Relaxed crystal structures

CsS3Br2 (P-1), relaxed in r2SCAN+rVV10:
{"group": "P-1", "cell": {"a": 5.673, "b": 6.535, "c": 10.998, "alpha": 80.07, "beta": 78.87, "gamma": 91.56}, "sites": [["Cs", "2i", 0.1711, 0.1995, 0.1626], ["S", "2i", 0.1121, 0.3275, 0.6793], ["S", "2i", 0.2766, 0.3195, 0.4994], ["S", "2i", 0.3203, 0.0166, 0.4823], ["Br", "2i", 0.2507, 0.7357, 0.0334], ["Br", "2i", 0.41, 0.3065, 0.7957]]}

Li5PS4Cl2 (Amm2), relaxed in r2SCAN+rVV10:
{"group": "Amm2", "cell": {"a": 7.145, "b": 10.334, "c": 5.927}, "sites": [["Li", "2a", 0, 0, 0], ["Li", "8f", 0.2535, 0.1932, 0.488], ["P", "2b", 0.5, 0, 0.9456], ["S", "4c", 0.2664, 0, 0.7434], ["S", "4e", 0.5, 0.1607, 0.15], ["Cl", "4d", 0, 0.177, 0.2336]]}

K2Mg3S4 (P2/c), relaxed in r2SCAN+rVV10:
{"group": "P2/c", "cell": {"a": 7.293, "b": 5.985, "c": 11.008, "beta": 112.14}, "sites": [["K", "2a", 0, 0, 0], ["K", "2e", 0, 0.4983, 0.25], ["Mg", "2f", 0.5, 0.7506, 0.25], ["Mg", "4g", 0.4993, 0.25, 0.0294], ["S", "4g", 0.2887, 0.0329, 0.8319], ["S", "4g", 0.2886, 0.4656, 0.5624]]}

Ba3S4I2 (C2/c), relaxed in r2SCAN+rVV10:
{"group": "C2/c", "cell": {"a": 14.568, "b": 10.126, "c": 8.216, "beta": 101.91}, "sites": [["Ba", "4e", 0, 0.1776, 0.25], ["Ba", "8f", 0.1725, 0.4114, 0.7408], ["S", "8f", 0.0335, 0.4078, 0.9959], ["S", "8f", 0.2014, 0.2901, 0.4001], ["I", "8f", 0.1328, 0.0983, 0.9239]]}

Ba3S4I2 (C2/m), relaxed in r2SCAN+rVV10:
{"group": "C2/m", "cell": {"a": 8.31, "b": 5.669, "c": 14.145, "beta": 74.68}, "sites": [["Ba", "2a", 0, 0, 0], ["Ba", "4i", 0.4231, 0, 0.2847], ["S", "4i", 0.1046, 0, 0.2011], ["S", "4i", 0.3256, 0, 0.084], ["I", "4i", 0.7373, 0, 0.4018]]}

BaAl4S7 (Pmn21), relaxed in r2SCAN+rVV10:
{"group": "Pmn2_1", "cell": {"a": 14.774, "b": 6.213, "c": 5.887}, "sites": [["Ba", "2a", 0, 0.1635, 0], ["Al", "4b", 0.1193, 0.6715, 0.3995], ["Al", "4b", 0.2482, 0.186, 0.416], ["S", "2a", 0, 0.8601, 0.5155], ["S", "4b", 0.116, 0.3279, 0.5078], ["S", "4b", 0.1179, 0.6904, 0.0195], ["S", "4b", 0.249, 0.1686, 0.0247]]}
